Relaxed point defects in Cl16Zn6Si (I-43m)

Each is one defect in a periodic cell, named by the atoms that it adds and removes. Nearby atoms may have rearranged, and its site needn't be the most stable one. Unless it was free, the lattice is the bulk crystal's, which may come from another functional.

Al in place of one Zn atom (AlCl48Si3Zn17, charge +1), relaxed in r2SCAN:
69
Lattice="0 0 -10.6862 0 10.6862 0 16.0293 5.3431 -5.3431" pbc="T T T"
Cl 14.873 6.518 -14.863
Cl 14.662 11.973 -14.683
Cl 11.964 14.622 -14.628
Zn 10.701 5.342 -13.362
Zn 15.945 10.774 -13.29
Cl 14.776 9.233 -12.156
Cl 9.286 4.073 -12.091
Cl 12.094 6.614 -12.088
Cl 6.594 12.153 -12.145
Cl 6.711 6.682 -11.983
Cl 3.872 3.987 -11.859
Cl 9.514 9.52 -11.854
Cl 14.637 14.623 -11.946
Cl 11.857 11.854 -11.848
Zn 5.439 8.083 -10.784
Si 0.002 0.001 -10.685
Al 2.67 5.341 -10.688
Zn 8.065 5.35 -10.686
Zn 13.342 5.34 -10.687
Si 10.684 10.686 -10.685
Zn 5.44 2.608 -10.601
Cl 3.87 6.704 -9.525
Cl 1.176 9.523 -9.513
Cl 11.858 9.518 -9.523
Cl 9.515 11.85 -9.515
Cl 6.709 4.007 -9.398
Cl 14.637 6.741 -9.424
Cl 4.081 1.371 -9.301
Cl 12.091 4.072 -9.285
Cl 1.469 4.173 -9.332
Cl 9.285 6.625 -9.28
Cl 6.589 9.22 -9.236
Cl 14.773 12.137 -9.217
Zn 15.925 10.584 -8.084
Zn 10.696 5.345 -8.013
Zn 5.329 10.661 -7.978
Cl 6.728 11.946 -6.752
Cl 9.426 3.943 -6.749
Cl 1.263 6.735 -6.706
Cl 11.958 6.749 -6.744
Cl 3.912 9.391 -6.743
Cl 14.654 9.388 -6.682
Cl 1.422 1.395 -6.637
Cl 9.283 9.28 -6.609
Cl 12.094 12.083 -6.621
Cl 4.168 4.174 -6.504
Cl 6.502 6.511 -6.517
Cl 14.872 14.856 -6.506
Zn -0.001 2.623 -5.37
Si 5.345 5.345 -5.343
Zn 10.69 8.012 -5.34
Zn 0.002 8.055 -5.316
Zn 2.67 10.684 -5.342
Zn 8.027 10.689 -5.35
Zn 13.31 10.681 -5.334
Zn 10.693 13.361 -5.347
Cl 6.503 4.18 -4.168
Cl 4.168 6.514 -4.18
Cl 12.085 9.284 -4.054
Cl 9.283 12.092 -4.084
Cl 1.256 3.946 -3.979
Cl 1.421 9.29 -4.048
Cl 9.426 6.744 -3.938
Cl 6.729 9.435 -3.939
Cl 3.911 11.986 -3.947
Zn 5.325 10.714 -2.713
Cl 1.457 6.503 -1.352
Cl 4.075 9.318 -1.39
Cl 1.173 1.165 -1.172

Al in place of one Zn atom (AlCl48Si3Zn17, charge -1), loosely relaxed in r2SCAN:
69
Lattice="0 0 -10.6862 0 10.6862 0 16.0293 5.3431 -5.3431" pbc="T T T"
Si 16.022 15.994 -15.983
Cl 14.83 6.451 -14.815
Cl 12.045 9.212 -14.678
Cl 14.583 11.827 -14.554
Cl 11.986 14.549 -14.594
Zn 10.71 5.25 -13.301
Cl 12.14 6.522 -12.055
Cl 6.169 12.545 -12.111
Cl 9.341 3.998 -12.03
Cl 14.752 9.295 -11.976
Cl 7.282 7.058 -11.878
Cl 14.632 14.516 -11.856
Cl 9.57 9.595 -11.822
Cl 11.927 11.892 -11.756
Zn 5.223 7.767 -11.03
Al 3.193 5.066 -10.848
Zn 4.661 3.123 -10.701
Zn 8.042 5.326 -10.654
Zn 13.379 5.263 -10.618
Zn 16.018 7.966 -10.643
Si 10.716 10.734 -10.62
Cl 6.72 3.958 -9.526
Cl 1.159 9.481 -9.485
Cl 9.532 11.889 -9.464
Cl 3.843 6.705 -9.418
Cl 14.617 6.699 -9.357
Cl 6.45 9.136 -9.415
Cl 11.862 9.546 -9.449
Cl 9.466 6.54 -9.27
Cl 3.971 1.374 -9.235
Cl 12.183 14.664 -9.172
Cl 1.542 4.008 -9.119
Cl 14.871 12.041 -9.096
Zn 5.326 10.629 -8.196
Zn 0.056 5.219 -8.022
Zn 10.734 5.25 -7.948
Zn 16.025 10.488 -7.882
Cl 6.832 6.32 -6.867
Cl 6.782 11.836 -6.851
Cl 4.431 3.974 -6.837
Cl 14.468 9.252 -6.754
Cl 3.904 9.432 -6.819
Cl 9.45 3.841 -6.717
Cl 1.23 6.708 -6.732
Cl 1.263 1.314 -6.626
Cl 11.966 6.654 -6.634
Cl 9.239 9.198 -6.532
Cl 12.082 11.989 -6.546
Cl 14.876 14.811 -6.474
Si 5.498 5.293 -5.747
Zn 2.656 10.661 -5.41
Zn 0.051 7.929 -5.25
Zn 10.66 7.947 -5.29
Zn 7.938 10.649 -5.324
Zn 13.341 10.571 -5.279
Zn 10.693 13.279 -5.285
Cl 4.21 6.634 -4.994
Cl 6.472 4.296 -4.283
Cl 3.841 1.343 -4.059
Cl 1.454 9.251 -4.052
Cl 9.245 12.046 -4.053
Cl 1.288 3.856 -3.876
Cl 9.44 6.631 -3.908
Cl 6.64 9.564 -3.811
Zn 5.21 10.905 -2.591
Cl 4.271 6.049 -1.869
Cl 3.999 9.461 -1.338
Cl 1.121 1.166 -1.122
Cl 1.245 6.138 -0.934

Al in place of one Zn atom (AlCl48Si3Zn17, atomic moments summing to 0.5 μB), relaxed in r2SCAN:
69
Lattice="0 0 -10.6862 0 10.6862 0 16.0293 5.3431 -5.3431" pbc="T T T"
Cl 14.901 6.467 -14.857
Cl 14.659 11.914 -14.664
Cl 11.966 14.63 -14.643
Zn 10.683 5.321 -13.357
Cl 9.276 4.057 -12.1
Cl 12.113 6.566 -12.093
Cl 14.782 9.25 -12.123
Cl 6.828 6.785 -12.002
Cl 6.301 12.273 -11.9
Cl 14.629 14.533 -11.89
Cl 9.532 9.534 -11.843
Cl 11.885 11.852 -11.815
Zn 5.388 8.033 -10.786
Al 3.021 4.949 -10.712
Zn 8.016 5.333 -10.693
Zn 13.348 5.287 -10.673
Zn 16.012 7.957 -10.698
Si 0.034 10.644 -10.685
Si 10.696 10.689 -10.662
Zn 4.939 2.978 -10.532
Cl 3.954 6.631 -9.573
Cl 1.19 9.461 -9.525
Cl 11.864 9.512 -9.503
Cl 9.524 11.853 -9.501
Cl 6.733 3.994 -9.415
Cl 14.604 6.721 -9.415
Cl 1.503 4.047 -9.275
Cl 12.089 4.042 -9.251
Cl 9.329 6.614 -9.328
Cl 6.564 9.252 -9.29
Cl 3.95 1.322 -9.192
Cl 14.878 12.066 -9.127
Zn 0.013 5.327 -8.031
Zn 10.684 5.348 -8.017
Zn 5.314 10.675 -8.011
Cl 9.423 3.93 -6.764
Cl 6.728 11.953 -6.758
Cl 6.57 6.583 -6.722
Cl 1.282 6.699 -6.735
Cl 11.93 6.751 -6.725
Cl 14.602 9.333 -6.72
Cl 3.956 9.374 -6.714
Cl 1.358 1.319 -6.612
Cl 4.204 4.254 -6.627
Cl 9.238 9.295 -6.572
Cl 12.09 12.066 -6.602
Cl 14.891 14.83 -6.513
Si 5.41 5.443 -5.521
Zn 0.046 7.955 -5.29
Zn 10.652 8.018 -5.33
Zn 13.339 10.646 -5.342
Zn 2.683 10.656 -5.341
Zn 7.974 10.721 -5.313
Zn 10.691 13.359 -5.35
Cl 6.583 4.288 -4.352
Cl 4.271 6.666 -4.388
Cl 12.062 9.281 -4.054
Cl 9.274 12.123 -4.073
Cl 3.892 1.306 -3.963
Cl 1.274 3.88 -3.967
Cl 1.434 9.252 -4.043
Cl 9.411 6.744 -3.916
Cl 6.726 9.544 -3.819
Zn 0.058 5.204 -2.598
Zn 5.273 10.815 -2.582
Cl 4.068 4.342 -1.855
Cl 4.036 9.257 -1.432
Cl 1.193 1.133 -1.174
Cl 1.494 6.261 -1.121

Al in place of one Zn atom (AlCl48Si3Zn17, charge +1), relaxed in HSE06:
69
Lattice="0 0 -10.6862 0 10.6862 0 16.0293 5.3431 -5.3431" pbc="T T T"
Cl 14.878 6.515 -14.864
Cl 14.669 11.985 -14.695
Cl 11.969 14.62 -14.629
Zn 10.698 5.341 -13.368
Zn 15.942 10.78 -13.29
Cl 14.777 9.23 -12.156
Cl 9.292 4.061 -12.091
Cl 12.088 6.619 -12.087
Cl 6.593 12.156 -12.142
Cl 6.705 6.675 -11.989
Cl 14.643 14.629 -11.952
Cl 3.875 3.995 -11.86
Cl 9.52 9.525 -11.85
Cl 11.846 11.855 -11.849
Zn 5.438 8.083 -10.788
Al 2.671 5.341 -10.689
Zn 8.068 5.348 -10.691
Zn 13.338 5.339 -10.687
Si 10.688 10.685 -10.684
Zn 5.44 2.611 -10.592
Cl 3.874 6.692 -9.525
Cl 1.177 9.531 -9.523
Cl 11.848 9.515 -9.521
Cl 9.52 11.845 -9.518
Cl 6.707 4.021 -9.39
Cl 14.639 6.737 -9.424
Cl 4.07 1.366 -9.306
Cl 12.079 4.073 -9.282
Cl 1.467 4.175 -9.336
Cl 9.288 6.625 -9.281
Cl 6.598 9.215 -9.235
Cl 14.773 12.138 -9.215
Zn 15.925 10.581 -8.082
Zn 10.693 5.35 -7.999
Zn 5.333 10.665 -7.98
Cl 9.407 3.942 -6.751
Cl 1.278 6.726 -6.702
Cl 11.974 6.755 -6.743
Cl 3.917 9.391 -6.743
Cl 14.658 9.381 -6.67
Cl 6.727 11.947 -6.744
Cl 1.416 1.392 -6.645
Cl 9.284 9.283 -6.615
Cl 12.086 12.084 -6.624
Cl 4.176 4.177 -6.506
Cl 6.496 6.509 -6.512
Cl 14.877 14.857 -6.504
Zn 0.003 2.628 -5.366
Si 5.343 5.345 -5.343
Zn 10.677 8.001 -5.342
Zn 0.004 8.05 -5.32
Zn 2.667 10.686 -5.342
Zn 8.035 10.69 -5.344
Zn 13.308 10.684 -5.335
Zn 10.684 13.368 -5.348
Cl 6.498 4.182 -4.173
Cl 4.175 6.512 -4.18
Cl 12.076 9.28 -4.061
Cl 9.288 12.094 -4.071
Cl 1.27 3.958 -3.982
Cl 1.416 9.29 -4.044
Cl 6.729 9.423 -3.951
Cl 9.406 6.739 -3.933
Cl 3.916 11.988 -3.944
Zn 5.336 10.709 -2.716
Cl 4.069 9.326 -1.39
Cl 1.456 6.503 -1.347
Cl 1.176 1.159 -1.164
Si 0 0.001 0

Al in place of one Zn atom (AlCl48Si3Zn17, atomic moments summing to 0.5 μB), relaxed in HSE06:
69
Lattice="0 0 -10.6862 0 10.6862 0 16.0293 5.3431 -5.3431" pbc="T T T"
Cl 14.903 6.468 -14.856
Cl 14.66 11.926 -14.664
Cl 11.962 14.631 -14.646
Zn 10.681 5.324 -13.356
Cl 9.284 4.045 -12.101
Cl 12.113 6.571 -12.086
Cl 14.783 9.252 -12.128
Cl 6.818 6.78 -11.996
Cl 6.311 12.281 -11.901
Cl 14.634 14.535 -11.909
Cl 9.534 9.539 -11.842
Cl 11.874 11.855 -11.819
Zn 5.386 8.041 -10.784
Al 3.02 4.956 -10.716
Zn 8.02 5.326 -10.694
Zn 13.357 5.285 -10.677
Zn 16.009 7.959 -10.698
Si 0.025 10.644 -10.684
Si 10.698 10.689 -10.666
Zn 4.949 2.98 -10.521
Cl 3.947 6.629 -9.573
Cl 1.191 9.47 -9.535
Cl 11.849 9.512 -9.499
Cl 9.529 11.847 -9.506
Cl 6.743 3.995 -9.398
Cl 14.605 6.717 -9.411
Cl 12.086 4.05 -9.253
Cl 1.494 4.052 -9.298
Cl 9.333 6.618 -9.334
Cl 6.59 9.247 -9.289
Cl 3.935 1.324 -9.203
Cl 14.875 12.059 -9.13
Zn 0.016 5.334 -8.033
Zn 10.676 5.347 -8.013
Zn 5.315 10.675 -8.029
Cl 9.414 3.928 -6.756
Cl 6.723 11.943 -6.76
Cl 6.573 6.566 -6.715
Cl 1.286 6.701 -6.731
Cl 11.937 6.749 -6.728
Cl 14.603 9.33 -6.711
Cl 3.969 9.373 -6.709
Cl 1.351 1.318 -6.62
Cl 4.22 4.251 -6.623
Cl 9.238 9.296 -6.573
Cl 12.086 12.059 -6.613
Cl 14.895 14.829 -6.514
Si 5.409 5.444 -5.512
Zn 0.038 7.959 -5.291
Zn 10.65 8.014 -5.332
Zn 2.681 10.656 -5.343
Zn 7.981 10.724 -5.308
Zn 13.339 10.65 -5.34
Zn 10.687 13.352 -5.349
Cl 4.275 6.663 -4.377
Cl 6.575 4.29 -4.343
Cl 12.058 9.281 -4.057
Cl 9.277 12.123 -4.053
Cl 3.9 1.307 -3.969
Cl 1.278 3.892 -3.976
Cl 1.434 9.249 -4.042
Cl 9.401 6.739 -3.922
Cl 6.728 9.54 -3.825
Zn 0.057 5.206 -2.59
Zn 5.283 10.819 -2.58
Cl 4.052 4.331 -1.855
Cl 4.034 9.261 -1.438
Cl 1.195 1.122 -1.163
Cl 1.488 6.273 -1.103

Al in place of one Zn atom (AlCl48Si3Zn17, charge -1), loosely relaxed in HSE06:
69
Lattice="0 0 -10.6862 0 10.6862 0 16.0293 5.3431 -5.3431" pbc="T T T"
Si 16.019 15.992 -15.983
Cl 14.831 6.442 -14.814
Cl 12.035 9.209 -14.686
Cl 14.586 11.834 -14.557
Cl 11.985 14.547 -14.598
Zn 10.711 5.255 -13.305
Cl 6.173 12.546 -12.104
Cl 9.354 3.989 -12.031
Cl 12.137 6.527 -12.048
Cl 14.733 9.302 -11.972
Cl 7.266 7.057 -11.882
Cl 14.633 14.522 -11.87
Cl 9.575 9.597 -11.819
Cl 11.923 11.897 -11.751
Zn 5.217 7.776 -11.025
Al 3.207 5.069 -10.866
Zn 4.65 3.105 -10.697
Zn 8.047 5.323 -10.66
Zn 16.014 7.97 -10.652
Zn 13.383 5.264 -10.619
Si 10.721 10.733 -10.622
Cl 6.72 3.959 -9.529
Cl 1.161 9.489 -9.49
Cl 9.539 11.883 -9.471
Cl 3.835 6.696 -9.421
Cl 14.621 6.699 -9.354
Cl 6.472 9.131 -9.421
Cl 11.852 9.542 -9.45
Cl 9.474 6.543 -9.28
Cl 3.958 1.357 -9.232
Cl 1.527 4.029 -9.151
Cl 12.177 14.672 -9.172
Cl 14.861 12.032 -9.092
Zn 5.334 10.623 -8.199
Zn 0.051 5.225 -8.015
Zn 10.733 5.258 -7.942
Cl 6.82 6.311 -6.86
Cl 6.778 11.848 -6.858
Cl 4.443 3.975 -6.837
Cl 14.474 9.258 -6.751
Cl 3.912 9.422 -6.814
Cl 9.448 3.835 -6.718
Cl 1.238 6.711 -6.726
Cl 1.26 1.302 -6.624
Cl 11.99 6.655 -6.636
Cl 12.078 11.986 -6.555
Cl 9.245 9.212 -6.527
Cl 14.875 14.815 -6.471
Si 5.485 5.299 -5.738
Zn 2.664 10.659 -5.405
Zn 0.037 7.926 -5.251
Zn 10.657 7.935 -5.295
Zn 13.339 10.574 -5.279
Zn 7.929 10.658 -5.321
Zn 10.686 13.269 -5.281
Cl 4.215 6.644 -4.965
Cl 6.465 4.306 -4.283
Cl 3.844 1.351 -4.05
Cl 1.447 9.247 -4.057
Cl 9.249 12.033 -4.034
Cl 1.292 3.858 -3.884
Cl 9.422 6.628 -3.906
Cl 6.645 9.544 -3.816
Zn 5.222 10.902 -2.595
Zn 0.008 5.15 -2.533
Cl 4.297 6.066 -1.883
Cl 3.998 9.467 -1.346
Cl 1.126 1.154 -1.115
Cl 1.244 6.14 -0.907
